Relaxed crystal structures

Nb2Te2S (P21/m), relaxed in r2SCAN+rVV10:
{"group": "P2_1/m", "cell": {"a": 6.815, "b": 3.559, "c": 9.54, "beta": 101.83}, "sites": [["Nb", "2e", 0.1087, 0.25, 0.115], ["Nb", "2e", 0.3261, 0.25, 0.5056], ["Te", "2e", 0.5218, 0.25, 0.2791], ["Te", "2e", 0.9766, 0.25, 0.6608], ["S", "2e", 0.7538, 0.25, 0.0092]]}

Nb2Te2S (P21/m), relaxed in r2SCAN+rVV10:
{"group": "P2_1/m", "cell": {"a": 7.668, "b": 3.418, "c": 10.774, "beta": 115.74}, "sites": [["Nb", "2e", 0.1321, 0.25, 0.1233], ["Nb", "2e", 0.3325, 0.25, 0.4533], ["Te", "2e", 0.5689, 0.25, 0.3197], ["S", "2e", 0.8945, 0.25, 0.7082], ["Te", "2e", 0.7374, 0.25, 0.0221]]}

Co2AsTe2 (P63/mmc), relaxed in r2SCAN+rVV10:
{"group": "P6_3/mmc", "cell": {"a": 3.662, "c": 16.312}, "sites": [["Co", "4e", 0, 0, 0.1755], ["As", "2c", "1/3", "2/3", 0.25], ["Te", "4f", "1/3", "2/3", 0.593]]}

Co2AsTe2 (P63/mmc), relaxed in PBEsol:
{"group": "P6_3/mmc", "cell": {"a": 3.651, "c": 15.815}, "sites": [["Co", "4e", 0, 0, 0.1737], ["As", "2c", "1/3", "2/3", 0.25], ["Te", "4f", "1/3", "2/3", 0.5896]]}

NiPd2Te2 (Ibam), relaxed in r2SCAN+rVV10:
{"group": "Ibam", "cell": {"a": 6.318, "b": 11.356, "c": 5.115}, "sites": [["Ni", "4a", 0, 0, 0.25], ["Pd", "8j", 0.1324, 0.3954, 0], ["Te", "8j", 0.2205, 0.1453, 0]]}

NiPt2Te2 (Ibam), relaxed in r2SCAN+rVV10:
{"group": "Ibam", "cell": {"a": 6.323, "b": 11.365, "c": 5.102}, "sites": [["Ni", "4a", 0, 0, 0.25], ["Pt", "8j", 0.1241, 0.3899, 0], ["Te", "8j", 0.2176, 0.1472, 0]]}

NiPt2Te2 (C2/c), relaxed in r2SCAN+rVV10:
{"group": "I2/a", "cell": {"a": 4.996, "b": 6.653, "c": 11.124, "beta": 97.84}, "sites": [["Ni", "4e", 0.25, 0.0648, 0], ["Pt", "8f", 0.0267, 0.1042, 0.3862], ["Te", "8f", -0.037, 0.2088, 0.1454]]}

Nb2Te2Se (C2/m), relaxed in r2SCAN+rVV10:
{"group": "C2/m", "cell": {"a": 14.933, "b": 3.518, "c": 10.402, "beta": 122.58}, "sites": [["Nb", "4i", 0.1663, 0, 0.3707], ["Nb", "4i", 0.2545, 0, 0.1281], ["Te", "4i", 0.0865, 0, 0.8286], ["Te", "4i", 0.3741, 0, 0.4596], ["Se", "4i", 0.3705, 0, 0.844]]}

Nb2Te2Se (P21/m), relaxed in r2SCAN+rVV10:
{"group": "P2_1/m", "cell": {"a": 7.586, "b": 3.492, "c": 10.584, "beta": 113.74}, "sites": [["Nb", "2e", 0.1277, 0.25, 0.1246], ["Nb", "2e", 0.3353, 0.25, 0.4636], ["Te", "2e", 0.5576, 0.25, 0.3116], ["Se", "2e", 0.9199, 0.25, 0.6955], ["Te", "2e", 0.734, 0.25, 0.0172]]}

Nb2Te2Se (P21/m), relaxed in r2SCAN+rVV10:
{"group": "P2_1/m", "cell": {"a": 6.867, "b": 3.587, "c": 9.663, "beta": 102.99}, "sites": [["Nb", "2e", 0.1077, 0.25, 0.1205], ["Nb", "2e", 0.3244, 0.25, 0.5039], ["Te", "2e", 0.5204, 0.25, 0.2845], ["Te", "2e", 0.978, 0.25, 0.6599], ["Se", "2e", 0.7357, 0.25, 0.0097]]}
